Relaxed structures from a DFT study of Sr on Ga's site in GaN (P63mc)

They can include metastable forms and reference structures, such as a clean host or a free molecule. Learned potentials proposed many of the starting structures, and made any amorphous part.

A periodic cell (Ga149N150Sr, charge +1, net moment 2 μB), relaxed in DD-r2SCAN (18.4% exact exchange):
300
Lattice="15.8551 0 0 -7.9275 13.7309 0 0 0 15.4707" pbc="T T T"
Ga 12.683 1.831 -0.001
Ga -1.586 4.57 -0.001
Ga 11.098 4.57 -0.001
Ga -3.172 7.324 0.003
Ga -4.755 10.067 0.004
Ga -1.588 10.067 0.004
N -0.004 1.833 1.94
N 3.17 1.834 1.943
N 6.342 1.834 1.943
N 9.515 1.833 1.94
N 12.683 1.831 1.943
N -1.587 4.571 1.94
N 1.586 4.576 1.942
N 4.756 4.577 1.943
N 7.926 4.576 1.942
N 11.099 4.571 1.94
N 0.008 7.315 1.937
N 3.172 7.322 1.943
N 6.34 7.322 1.943
N 9.504 7.315 1.937
N 1.596 10.075 1.938
N 4.756 10.072 1.941
N 7.915 10.075 1.938
N -6.354 12.824 1.939
N -3.172 12.83 1.936
N 0.011 12.824 1.939
N 3.173 12.818 1.943
N 6.339 12.818 1.943
N -3.172 7.327 1.96
N -4.756 10.069 1.967
N -1.587 10.069 1.967
Ga 0.022 9.143 2.542
Ga 9.489 9.143 2.542
Ga -4.762 11.925 2.541
Ga -1.582 11.925 2.541
Ga 1.581 0.925 2.57
Ga 4.756 0.927 2.575
Ga 7.931 0.925 2.57
Ga 11.099 0.918 2.574
Ga 14.267 0.918 2.574
Ga 0 3.661 2.573
Ga 3.171 3.664 2.575
Ga 6.341 3.664 2.575
Ga 9.512 3.661 2.573
Ga 12.683 3.66 2.578
Ga -1.576 6.398 2.561
Ga 1.591 6.403 2.576
Ga 4.756 6.406 2.575
Ga 7.921 6.403 2.576
Ga 11.088 6.398 2.561
Ga -3.172 9.148 2.588
Ga 3.177 9.151 2.571
Ga 6.335 9.151 2.571
Ga 1.592 11.904 2.571
Ga 4.756 11.901 2.573
Ga 7.92 11.904 2.571
N 1.582 0.928 4.515
N 4.756 0.922 4.524
N 7.929 0.928 4.515
N 11.098 0.917 4.52
N 14.268 0.917 4.52
N 0.004 3.66 4.516
N 3.172 3.663 4.521
N 6.34 3.663 4.521
N 9.508 3.66 4.516
N 12.683 3.664 4.523
N -1.564 6.395 4.497
N 1.59 6.405 4.524
N 4.756 6.406 4.521
N 7.922 6.405 4.523
N 11.076 6.395 4.497
N 0.034 9.14 4.487
N 3.179 9.149 4.516
N 6.333 9.149 4.516
N 9.478 9.14 4.487
N -4.764 11.94 4.487
N -1.579 11.94 4.487
N 1.588 11.902 4.52
N 4.756 11.9 4.519
N 7.924 11.902 4.52
N -3.172 9.165 4.615
Ga -4.827 10.109 5.008
Ga -1.517 10.109 5.008
Ga -3.172 7.235 5.139
Ga 0.004 7.314 5.146
Ga 9.508 7.314 5.146
Ga 1.608 10.071 5.141
Ga 4.756 10.071 5.149
Ga 7.904 10.071 5.141
Ga -6.36 12.839 5.138
Ga -3.172 12.827 5.135
Ga 0.016 12.839 5.139
Ga -0.005 1.836 5.151
Ga 3.167 1.838 5.151
Ga 6.344 1.838 5.151
Ga 9.517 1.836 5.151
Ga 12.683 1.832 5.154
Ga -1.58 4.567 5.157
Ga 1.586 4.574 5.153
Ga 4.756 4.577 5.153
Ga 7.926 4.574 5.153
Ga 11.091 4.567 5.157
Ga 3.174 7.32 5.154
Ga 6.338 7.32 5.154
Ga 3.176 12.821 5.152
Ga 6.336 12.821 5.152
N -3.172 7.051 7.021
N -5.16 10.301 6.952
N -1.183 10.301 6.952
N -0.006 1.827 7.095
N 3.17 1.829 7.1
N 6.342 1.829 7.1
N 9.517 1.827 7.095
N 12.683 1.823 7.098
N -1.561 4.523 7.098
N 11.072 4.523 7.098
N 1.589 4.57 7.1
N 4.756 4.574 7.098
N 7.923 4.57 7.1
N -0.007 7.32 7.1
N 3.171 7.32 7.101
N 6.341 7.32 7.101
N 9.518 7.32 7.1
N 1.637 10.081 7.091
N 4.756 10.074 7.095
N 7.875 10.081 7.091
N -3.172 12.798 7.098
N 3.179 12.82 7.097
N 6.333 12.82 7.097
N -6.386 12.86 7.089
N 0.042 12.86 7.089
Sr -3.172 9.273 7.597
Ga 4.756 0.936 7.738
Ga 11.102 0.918 7.735
Ga 14.265 0.918 7.735
Ga 1.569 0.95 7.742
Ga 7.943 0.95 7.742
Ga 0.01 3.645 7.741
Ga 9.501 3.645 7.741
Ga 3.174 3.664 7.736
Ga 6.337 3.664 7.736
Ga 12.683 3.651 7.73
Ga -1.582 6.34 7.74
Ga 11.093 6.34 7.74
Ga 1.591 6.393 7.737
Ga 4.756 6.4 7.736
Ga 7.921 6.393 7.737
Ga 3.202 9.145 7.741
Ga 6.31 9.145 7.741
Ga 1.609 11.911 7.738
Ga 4.756 11.903 7.735
Ga 7.902 11.911 7.738
Ga 0.136 9.112 7.773
Ga 9.376 9.112 7.773
Ga -4.814 12.04 7.776
Ga -1.53 12.04 7.776
N 1.585 0.914 9.682
N 4.756 0.908 9.679
N 7.926 0.914 9.682
N 11.097 0.913 9.678
N 14.27 0.913 9.678
N 0.004 3.656 9.684
N 3.172 3.659 9.678
N 6.34 3.659 9.678
N 9.508 3.656 9.684
N 12.683 3.659 9.678
N -1.585 6.4 9.687
N 1.584 6.406 9.68
N 4.756 6.405 9.678
N 7.928 6.406 9.68
N 11.097 6.4 9.687
N 0.001 9.152 9.69
N 3.172 9.152 9.681
N 6.34 9.152 9.681
N 9.511 9.152 9.69
N -4.759 11.898 9.69
N -1.585 11.898 9.69
N 1.585 11.898 9.68
N 4.756 11.897 9.678
N 7.927 11.898 9.68
N -3.172 9.153 9.924
Ga -0.004 1.83 10.32
Ga 3.17 1.832 10.318
Ga 6.342 1.832 10.318
Ga 9.515 1.83 10.32
Ga 12.683 1.83 10.313
Ga -1.586 4.569 10.32
Ga 1.586 4.573 10.317
Ga 4.756 4.575 10.316
Ga 7.926 4.573 10.317
Ga 11.097 4.569 10.32
Ga -0.005 7.31 10.328
Ga 3.171 7.319 10.316
Ga 6.341 7.319 10.316
Ga 9.517 7.31 10.328
Ga 1.594 10.071 10.329
Ga 4.756 10.07 10.32
Ga 7.918 10.071 10.329
Ga -6.354 12.82 10.331
Ga -3.172 12.817 10.338
Ga 0.011 12.82 10.331
Ga 3.174 12.817 10.316
Ga 6.337 12.817 10.316
Ga -3.172 7.309 10.361
Ga -4.764 10.066 10.384
Ga -1.58 10.066 10.384
N -0.001 1.828 12.26
N 3.171 1.83 12.258
N 6.341 1.83 12.258
N 9.513 1.828 12.26
N 12.683 1.828 12.256
N -1.584 4.571 12.263
N 1.586 4.575 12.258
N 4.756 4.576 12.257
N 7.925 4.575 12.258
N 11.096 4.571 12.263
N -3.172 7.298 12.306
N -0.001 7.323 12.27
N 3.171 7.321 12.257
N 6.34 7.321 12.257
N 9.513 7.323 12.27
N -4.78 10.081 12.315
N -1.564 10.081 12.315
N 1.589 10.068 12.266
N 4.756 10.069 12.259
N 7.923 10.068 12.266
N -6.345 12.818 12.267
N -3.172 12.812 12.273
N 0.001 12.818 12.267
N 3.171 12.815 12.257
N 6.34 12.815 12.257
Ga 1.583 0.92 12.895
Ga 4.756 0.92 12.895
Ga 7.928 0.92 12.895
Ga 11.099 0.915 12.893
Ga 14.267 0.915 12.893
Ga 0.001 3.659 12.893
Ga 3.171 3.662 12.893
Ga 6.341 3.662 12.893
Ga 9.511 3.659 12.893
Ga 12.683 3.658 12.893
Ga -1.583 6.397 12.911
Ga 1.588 6.404 12.893
Ga 4.756 6.405 12.892
Ga 7.924 6.404 12.893
Ga 11.095 6.397 12.911
Ga -3.172 9.148 12.886
Ga 0.011 9.15 12.917
Ga 9.501 9.15 12.917
Ga 3.175 9.15 12.894
Ga 6.337 9.15 12.894
Ga -4.764 11.907 12.919
Ga -1.58 11.907 12.919
Ga 1.589 11.901 12.896
Ga 4.756 11.9 12.893
Ga 7.922 11.901 12.896
N 1.585 0.919 14.837
N 4.756 0.921 14.835
N 7.927 0.919 14.837
N 11.099 0.915 14.836
N 14.268 0.915 14.836
N 0.001 3.661 14.836
N 3.171 3.662 14.836
N 6.34 3.662 14.836
N 9.51 3.661 14.836
N 12.683 3.659 14.835
N 1.589 6.405 14.834
N 4.756 6.406 14.835
N 7.922 6.405 14.834
N -3.172 9.154 14.847
N 3.173 9.152 14.836
N 6.339 9.152 14.836
N 1.588 11.902 14.836
N 4.756 11.9 14.836
N 7.923 11.902 14.836
N -1.584 6.404 14.853
N 11.095 6.404 14.853
N 0.004 9.152 14.858
N 9.507 9.152 14.858
N -4.76 11.905 14.859
N -1.584 11.905 14.859
Ga -0.003 1.832 15.468
Ga 3.17 1.834 15.469
Ga 6.342 1.834 15.469
Ga 9.515 1.832 15.468
Ga 1.586 4.575 15.469
Ga 4.756 4.577 15.469
Ga 7.926 4.575 15.469
Ga 0.006 7.315 15.468
Ga 3.172 7.321 15.469
Ga 6.339 7.321 15.469
Ga 9.505 7.315 15.468
Ga 1.594 10.072 15.467
Ga 4.756 10.07 15.467
Ga 7.918 10.072 15.467
Ga -6.352 12.822 15.468
Ga -3.172 12.827 15.467
Ga 0.008 12.822 15.468
Ga 3.173 12.818 15.469
Ga 6.338 12.818 15.469

A periodic cell (Ga149N150Sr, net moment 1 μB), relaxed in DD-r2SCAN (18.4% exact exchange):
300
Lattice="15.8551 0 0 -7.9275 13.7309 0 0 0 15.4707" pbc="T T T"
Ga 12.684 1.831 -0.001
Ga -1.587 4.57 0
Ga 4.755 4.577 -0.001
Ga 11.097 4.572 -0.001
Ga -3.173 7.327 0.001
Ga 9.505 7.319 -0.001
Ga -4.754 10.066 0.001
Ga -1.592 10.066 0.002
Ga 7.922 10.072 -0.001
Ga -6.349 12.819 0
Ga 3.174 12.818 -0.002
Ga 6.342 12.816 -0.001
N -0.001 1.831 1.941
N 3.17 1.833 1.942
N 6.341 1.833 1.942
N 9.516 1.833 1.94
N 12.685 1.831 1.943
N -1.586 4.569 1.939
N 1.586 4.576 1.942
N 4.756 4.577 1.943
N 7.926 4.577 1.942
N 11.099 4.57 1.938
N 0.009 7.315 1.935
N 3.172 7.322 1.942
N 6.34 7.323 1.942
N 9.504 7.318 1.935
N 1.6 10.076 1.937
N 4.759 10.071 1.94
N 7.921 10.074 1.938
N -6.35 12.82 1.939
N -3.174 12.828 1.935
N 0.012 12.825 1.937
N 3.175 12.819 1.943
N 6.342 12.817 1.943
N -3.172 7.328 1.955
N -4.753 10.068 1.955
N -1.586 10.07 1.961
Ga 0.022 9.145 2.54
Ga -1.583 11.924 2.54
Ga 1.583 0.918 2.575
Ga 4.755 0.923 2.578
Ga 7.93 0.925 2.571
Ga 11.1 0.918 2.576
Ga 14.27 0.916 2.577
Ga 0 3.659 2.575
Ga 3.17 3.662 2.577
Ga 6.342 3.664 2.577
Ga 9.512 3.663 2.575
Ga 12.683 3.661 2.579
Ga -1.579 6.4 2.56
Ga 1.59 6.403 2.578
Ga 4.758 6.407 2.577
Ga 7.924 6.406 2.579
Ga 11.087 6.401 2.561
Ga 9.501 9.148 2.561
Ga -3.176 9.152 2.602
Ga 3.18 9.152 2.571
Ga 6.342 9.153 2.576
Ga -4.76 11.911 2.56
Ga 1.592 11.905 2.572
Ga 4.759 11.901 2.576
Ga 7.926 11.9 2.579
N 1.584 0.923 4.517
N 4.756 0.922 4.524
N 7.93 0.93 4.515
N 11.099 0.918 4.52
N 14.27 0.916 4.521
N 0.005 3.658 4.517
N 3.171 3.662 4.521
N 6.34 3.663 4.521
N 9.507 3.661 4.517
N 12.683 3.663 4.523
N -1.562 6.392 4.493
N 1.591 6.405 4.524
N 4.756 6.406 4.521
N 7.921 6.404 4.523
N 11.074 6.394 4.491
N 0.043 9.142 4.481
N 3.185 9.15 4.515
N 9.488 9.14 4.491
N 6.338 9.15 4.517
N -4.759 11.929 4.493
N -1.575 11.944 4.481
N 1.591 11.904 4.519
N 4.759 11.9 4.52
N 7.928 11.899 4.523
N -3.16 9.161 4.6
Ga -1.519 10.109 5.001
Ga -3.175 7.246 5.132
Ga 0.001 7.317 5.142
Ga -4.826 10.106 5.132
Ga 1.613 10.072 5.139
Ga -3.176 12.82 5.142
Ga 0.015 12.839 5.139
Ga 0 1.831 5.155
Ga 3.167 1.833 5.154
Ga 6.341 1.836 5.154
Ga 9.517 1.838 5.153
Ga 12.686 1.833 5.156
Ga -1.58 4.568 5.157
Ga 1.585 4.573 5.154
Ga 4.755 4.577 5.154
Ga 7.926 4.577 5.156
Ga 11.092 4.573 5.16
Ga 3.175 7.321 5.154
Ga 6.34 7.322 5.156
Ga 9.51 7.322 5.153
Ga 4.764 10.07 5.153
Ga 7.92 10.066 5.16
Ga -6.347 12.826 5.157
Ga 3.179 12.821 5.154
Ga 6.344 12.817 5.156
N -1.136 10.33 6.928
N -3.179 7.011 7.002
N -5.031 10.219 7.002
N -0.004 1.829 7.098
N 3.168 1.835 7.101
N 6.337 1.83 7.102
N 9.517 1.829 7.096
N 12.684 1.824 7.099
N -1.557 4.516 7.097
N 11.066 4.519 7.099
N 1.587 4.573 7.101
N 4.753 4.575 7.099
N 7.918 4.572 7.102
N -0.013 7.327 7.099
N 3.168 7.32 7.102
N 6.333 7.318 7.102
N 9.507 7.32 7.101
N 1.655 10.085 7.089
N 4.756 10.074 7.096
N 7.861 10.071 7.099
N -3.175 12.804 7.099
N 3.183 12.823 7.098
N 6.335 12.82 7.099
N -6.382 12.871 7.097
N 0.048 12.869 7.089
Sr -3.045 9.227 7.636
Ga 1.572 0.937 7.741
Ga 4.746 0.923 7.735
Ga 11.102 0.92 7.734
Ga 14.269 0.916 7.733
Ga 7.94 0.954 7.74
Ga 0.012 3.64 7.741
Ga 9.497 3.647 7.74
Ga 3.172 3.663 7.736
Ga 6.335 3.664 7.735
Ga 12.679 3.654 7.728
Ga -1.589 6.331 7.733
Ga 11.08 6.35 7.73
Ga 1.586 6.396 7.735
Ga 4.755 6.401 7.735
Ga 7.924 6.406 7.734
Ga 3.21 9.146 7.74
Ga 6.321 9.148 7.74
Ga 9.453 9.168 7.73
Ga -4.826 11.936 7.733
Ga 1.611 11.915 7.736
Ga 4.762 11.902 7.734
Ga 7.919 11.901 7.728
Ga 0.152 9.124 7.763
Ga -1.536 12.047 7.763
N 1.583 0.92 9.686
N 4.754 0.911 9.679
N 7.925 0.916 9.683
N 11.095 0.915 9.679
N 14.268 0.915 9.679
N 0.002 3.658 9.686
N 3.169 3.661 9.68
N 6.337 3.659 9.68
N 9.504 3.656 9.685
N 12.681 3.66 9.678
N -1.59 6.402 9.684
N 1.579 6.408 9.679
N 4.751 6.405 9.68
N 7.923 6.405 9.681
N 11.092 6.4 9.685
N 6.332 9.15 9.685
N -0.002 9.155 9.684
N 3.169 9.152 9.683
N 9.503 9.153 9.685
N -4.765 11.9 9.684
N -1.586 11.898 9.684
N 1.584 11.9 9.68
N 4.754 11.898 9.679
N 7.924 11.899 9.678
N -3.175 9.152 9.971
Ga -0.004 1.829 10.319
Ga 3.167 1.831 10.315
Ga 6.337 1.831 10.315
Ga 9.513 1.831 10.319
Ga 12.683 1.831 10.311
Ga -1.588 4.571 10.317
Ga 1.583 4.575 10.315
Ga 4.753 4.576 10.315
Ga 7.923 4.577 10.314
Ga 11.093 4.573 10.316
Ga -0.011 7.314 10.322
Ga 3.168 7.32 10.315
Ga 6.339 7.32 10.314
Ga 9.512 7.323 10.314
Ga 1.592 10.072 10.326
Ga 4.756 10.07 10.319
Ga 7.921 10.067 10.316
Ga -6.349 12.817 10.317
Ga -3.185 12.811 10.322
Ga 0.005 12.82 10.326
Ga 3.174 12.818 10.314
Ga 6.341 12.815 10.311
Ga -3.181 7.308 10.366
Ga -4.775 10.07 10.366
Ga -1.583 10.071 10.391
N -0.003 1.83 12.261
N 3.169 1.831 12.258
N 6.34 1.831 12.258
N 9.512 1.829 12.26
N 12.682 1.829 12.256
N -1.585 4.571 12.262
N 1.585 4.576 12.258
N 4.754 4.576 12.258
N 7.923 4.575 12.258
N 11.093 4.57 12.262
N -3.174 7.291 12.312
N -0.004 7.324 12.267
N 3.169 7.322 12.258
N 6.338 7.321 12.258
N 9.511 7.322 12.265
N -4.786 10.084 12.312
N -1.559 10.085 12.32
N 1.588 10.069 12.265
N 4.754 10.07 12.26
N 7.919 10.069 12.261
N -6.347 12.82 12.262
N -3.173 12.813 12.267
N 0 12.819 12.265
N 3.17 12.816 12.257
N 6.339 12.816 12.256
Ga 1.582 0.917 12.892
Ga 4.754 0.917 12.891
Ga 7.926 0.92 12.893
Ga 11.099 0.916 12.892
Ga 14.267 0.914 12.892
Ga -0.001 3.659 12.893
Ga 3.17 3.661 12.893
Ga 6.339 3.662 12.892
Ga 9.509 3.66 12.891
Ga 12.681 3.659 12.891
Ga -1.585 6.397 12.912
Ga 1.585 6.406 12.891
Ga 4.755 6.406 12.892
Ga 7.924 6.407 12.89
Ga 11.09 6.398 12.91
Ga -3.178 9.151 12.871
Ga 0.01 9.151 12.918
Ga 3.174 9.151 12.893
Ga 6.338 9.152 12.891
Ga 9.499 9.152 12.91
Ga -4.766 11.907 12.912
Ga -1.583 11.911 12.918
Ga 1.588 11.902 12.894
Ga 4.756 11.901 12.892
Ga 7.924 11.9 12.891
N 1.584 0.918 14.836
N 4.755 0.921 14.833
N 7.927 0.92 14.835
N 11.098 0.916 14.836
N 14.268 0.915 14.836
N 0.001 3.66 14.836
N 3.17 3.662 14.836
N 6.34 3.662 14.836
N 9.51 3.661 14.835
N 12.683 3.659 14.834
N 1.589 6.405 14.833
N 4.755 6.406 14.836
N 7.921 6.405 14.833
N -3.171 9.154 14.837
N 3.174 9.152 14.835
N 6.339 9.152 14.835
N 1.589 11.902 14.835
N 4.756 11.901 14.835
N 7.924 11.901 14.834
N -1.583 6.403 14.853
N 11.093 6.404 14.852
N 0.006 9.152 14.858
N 9.506 9.152 14.852
N -4.76 11.905 14.853
N -1.585 11.907 14.858
Ga -0.002 1.831 15.469
Ga 3.169 1.832 15.469
Ga 6.34 1.833 15.469
Ga 9.514 1.833 15.468
Ga 1.585 4.575 15.469
Ga 7.925 4.577 15.469
Ga 0.006 7.315 15.468
Ga 3.172 7.321 15.469
Ga 6.34 7.322 15.469
Ga 1.594 10.073 15.467
Ga 4.758 10.07 15.468
Ga -3.176 12.825 15.468
Ga 0.007 12.822 15.467

A periodic cell (Ga149N150Sr, charge -1), relaxed in DD-r2SCAN (18.4% exact exchange):
300
Lattice="15.8551 0 0 -7.9275 13.7309 0 0 0 15.4707" pbc="T T T"
Ga 3.171 1.832 -0.001
Ga 6.341 1.832 -0.001
Ga 12.683 1.83 0
Ga -1.586 4.571 -0.001
Ga 1.586 4.577 -0.001
Ga 4.756 4.577 0
Ga 7.926 4.577 -0.001
Ga 11.098 4.571 -0.001
Ga 0.007 7.319 -0.001
Ga 3.171 7.323 -0.001
Ga 6.341 7.323 -0.001
Ga 9.505 7.319 -0.001
Ga 1.59 10.072 -0.001
Ga 7.921 10.072 -0.001
Ga -6.348 12.819 -0.001
Ga -3.172 12.824 -0.001
Ga 0.005 12.819 -0.001
Ga 3.171 12.816 0
Ga 6.341 12.816 0
N -0.002 1.83 1.941
N 3.17 1.832 1.942
N 6.341 1.832 1.942
N 9.513 1.83 1.941
N 12.683 1.829 1.944
N -1.586 4.567 1.937
N 1.586 4.576 1.942
N 4.756 4.577 1.944
N 7.926 4.576 1.942
N 11.098 4.567 1.937
N -3.172 7.326 1.947
N 0.009 7.317 1.932
N 3.172 7.322 1.942
N 6.34 7.322 1.942
N 9.502 7.317 1.932
N -4.755 10.068 1.947
N -1.589 10.068 1.947
N 1.594 10.075 1.937
N 4.756 10.07 1.941
N 7.918 10.075 1.937
N -6.352 12.821 1.937
N -3.172 12.827 1.932
N 0.008 12.821 1.937
N 3.172 12.816 1.944
N 6.34 12.816 1.944
Ga 1.584 0.917 2.577
Ga 4.756 0.918 2.581
Ga 7.928 0.917 2.577
Ga 11.098 0.916 2.578
Ga 14.269 0.916 2.578
Ga 0 3.66 2.577
Ga 3.17 3.661 2.579
Ga 6.342 3.661 2.579
Ga 9.511 3.66 2.577
Ga 12.683 3.661 2.581
Ga -1.577 6.402 2.557
Ga 1.587 6.406 2.581
Ga 4.756 6.408 2.579
Ga 7.924 6.407 2.581
Ga 11.089 6.402 2.557
Ga 0.009 9.149 2.557
Ga 9.503 9.149 2.557
Ga -3.172 9.154 2.611
Ga 3.172 9.154 2.577
Ga 6.339 9.154 2.577
Ga -4.758 11.911 2.557
Ga -1.585 11.911 2.557
Ga 1.586 11.901 2.581
Ga 4.756 11.9 2.578
Ga 7.926 11.901 2.581
N 1.584 0.923 4.517
N 4.756 0.923 4.523
N 7.928 0.923 4.517
N 11.098 0.916 4.521
N 14.269 0.916 4.521
N 0.005 3.657 4.517
N 3.172 3.662 4.522
N 6.34 3.662 4.522
N 9.506 3.657 4.517
N 12.683 3.661 4.523
N -1.558 6.388 4.483
N 1.591 6.404 4.523
N 4.756 6.406 4.522
N 7.92 6.404 4.523
N 11.07 6.388 4.483
N 0.031 9.14 4.483
N 9.481 9.14 4.483
N 3.177 9.151 4.517
N 6.334 9.151 4.517
N -4.76 11.935 4.483
N -1.583 11.935 4.483
N 1.585 11.9 4.523
N 4.756 11.9 4.522
N 7.927 11.9 4.523
N -3.172 9.154 4.58
Ga -3.172 7.252 5.118
Ga -0.002 7.324 5.148
Ga 9.514 7.324 5.148
Ga -4.819 10.105 5.118
Ga -1.525 10.105 5.118
Ga -3.172 12.814 5.148
Ga 0 1.831 5.157
Ga 3.169 1.832 5.157
Ga 6.342 1.832 5.157
Ga 9.511 1.831 5.157
Ga 12.683 1.831 5.158
Ga -1.58 4.572 5.159
Ga 1.585 4.576 5.157
Ga 4.756 4.577 5.155
Ga 7.927 4.576 5.157
Ga 11.092 4.572 5.159
Ga 3.172 7.324 5.157
Ga 6.34 7.324 5.157
Ga 1.592 10.066 5.159
Ga 4.756 10.068 5.157
Ga 7.92 10.066 5.159
Ga -6.344 12.823 5.159
Ga 0 12.823 5.159
Ga 3.17 12.816 5.158
Ga 6.341 12.816 5.158
N -3.172 6.951 6.969
N -5.08 10.256 6.969
N -1.264 10.255 6.969
N -0.003 1.83 7.099
N 3.172 1.838 7.103
N 6.339 1.838 7.103
N 9.515 1.83 7.099
N 12.683 1.821 7.1
N -1.55 4.506 7.098
N 11.062 4.506 7.098
N 1.592 4.576 7.103
N 4.756 4.577 7.099
N 7.92 4.576 7.103
N -0.004 7.325 7.099
N 3.175 7.318 7.103
N 6.337 7.318 7.103
N 9.515 7.325 7.099
N 1.664 10.074 7.098
N 4.756 10.072 7.099
N 7.847 10.074 7.098
N -3.172 12.812 7.099
N 3.179 12.82 7.1
N 6.333 12.82 7.1
N -6.386 12.882 7.098
N 0.043 12.882 7.098
Ga 1.576 0.942 7.741
Ga 4.756 0.912 7.732
Ga 7.936 0.942 7.741
Ga 11.098 0.916 7.732
Ga 14.269 0.916 7.732
Ga 0.018 3.641 7.741
Ga 9.494 3.641 7.741
Ga 3.175 3.664 7.735
Ga 6.337 3.664 7.735
Ga 12.683 3.654 7.724
Ga -1.575 6.334 7.719
Ga 11.087 6.334 7.72
Ga 1.582 6.41 7.732
Ga 4.756 6.402 7.735
Ga 7.93 6.41 7.732
Ga 3.198 9.148 7.741
Ga 6.314 9.149 7.741
Sr -3.172 9.154 7.699
Ga 0.069 9.181 7.719
Ga 9.442 9.181 7.72
Ga -4.816 11.947 7.72
Ga -1.528 11.947 7.719
Ga 1.591 11.904 7.724
Ga 4.756 11.9 7.732
Ga 7.921 11.904 7.724
N 1.585 0.922 9.687
N 4.756 0.914 9.68
N 7.927 0.922 9.687
N 11.097 0.916 9.68
N 14.27 0.916 9.68
N 0.005 3.658 9.687
N 3.172 3.663 9.681
N 6.34 3.663 9.681
N 9.507 3.658 9.687
N 12.683 3.661 9.677
N -1.587 6.403 9.679
N 1.584 6.408 9.68
N 4.756 6.406 9.681
N 7.928 6.408 9.68
N 11.099 6.403 9.68
N 0.003 9.158 9.679
N 3.176 9.151 9.687
N 6.335 9.151 9.687
N 9.509 9.158 9.68
N -4.762 11.902 9.68
N -1.581 11.902 9.679
N 1.585 11.901 9.677
N 4.756 11.899 9.68
N 7.926 11.901 9.677
N -3.172 9.154 10.046
Ga -0.002 1.83 10.318
Ga 3.172 1.831 10.313
Ga 6.34 1.831 10.313
Ga 9.513 1.83 10.318
Ga 12.683 1.832 10.309
Ga -1.584 4.576 10.313
Ga 1.586 4.579 10.313
Ga 4.756 4.577 10.315
Ga 7.926 4.579 10.313
Ga 11.096 4.576 10.313
Ga -0.008 7.328 10.309
Ga 3.17 7.322 10.313
Ga 6.342 7.322 10.313
Ga 9.52 7.328 10.309
Ga 1.587 10.069 10.312
Ga 4.756 10.07 10.318
Ga 7.925 10.069 10.313
Ga -6.343 12.818 10.313
Ga -3.172 12.807 10.309
Ga 0 12.818 10.312
Ga 3.17 12.815 10.309
Ga 6.342 12.815 10.309
Ga -3.172 7.303 10.38
Ga -4.775 10.08 10.381
Ga -1.569 10.08 10.38
N -0.002 1.83 12.262
N 3.171 1.833 12.259
N 6.341 1.833 12.259
N 9.514 1.83 12.262
N 12.683 1.829 12.256
N -1.582 4.57 12.26
N 1.587 4.576 12.259
N 4.756 4.577 12.26
N 7.925 4.576 12.259
N 11.094 4.57 12.26
N -3.172 7.282 12.323
N -0.002 7.324 12.262
N 3.172 7.322 12.259
N 6.34 7.322 12.259
N 9.513 7.324 12.262
N -4.793 10.09 12.323
N -1.551 10.09 12.323
N 1.593 10.07 12.26
N 4.756 10.071 12.262
N 7.919 10.07 12.26
N -6.347 12.822 12.26
N -3.172 12.814 12.262
N 0.003 12.822 12.26
N 3.172 12.816 12.256
N 6.34 12.816 12.256
Ga 1.584 0.918 12.891
Ga 4.756 0.915 12.888
Ga 7.928 0.918 12.891
Ga 11.099 0.915 12.891
Ga 14.267 0.915 12.891
Ga 0.001 3.66 12.891
Ga 3.171 3.662 12.892
Ga 6.341 3.662 12.892
Ga 9.511 3.66 12.891
Ga 12.683 3.66 12.889
Ga -1.579 6.397 12.913
Ga 1.585 6.408 12.888
Ga 4.756 6.407 12.892
Ga 7.927 6.408 12.888
Ga 11.09 6.397 12.913
Ga -3.172 9.154 12.851
Ga 0.013 9.153 12.913
Ga 3.173 9.153 12.891
Ga 6.339 9.153 12.891
Ga 9.499 9.153 12.913
Ga -4.763 11.913 12.913
Ga -1.58 11.913 12.913
Ga 1.586 11.901 12.889
Ga 4.756 11.902 12.891
Ga 7.926 11.901 12.889
N 1.585 0.918 14.835
N 4.756 0.922 14.832
N 7.927 0.918 14.835
N 11.098 0.915 14.836
N 14.268 0.915 14.836
N 0.002 3.66 14.835
N 3.171 3.662 14.836
N 6.341 3.662 14.836
N 9.51 3.66 14.835
N 12.683 3.658 14.833
N 1.59 6.405 14.832
N 4.756 6.407 14.836
N 7.922 6.405 14.832
N -3.172 9.154 14.825
N 3.173 9.153 14.835
N 6.339 9.153 14.835
N 1.588 11.902 14.833
N 4.756 11.901 14.836
N 7.924 11.902 14.833
N -1.58 6.402 14.853
N 11.092 6.402 14.853
N 0.007 9.152 14.853
N 9.504 9.152 14.853
N -4.759 11.908 14.853
N -1.584 11.908 14.853
Ga -0.001 1.831 15.469
Ga 9.512 1.831 15.469
Ga -3.172 7.331 15.467
Ga -4.751 10.066 15.467
Ga -1.593 10.066 15.467
Ga 4.756 10.069 15.469
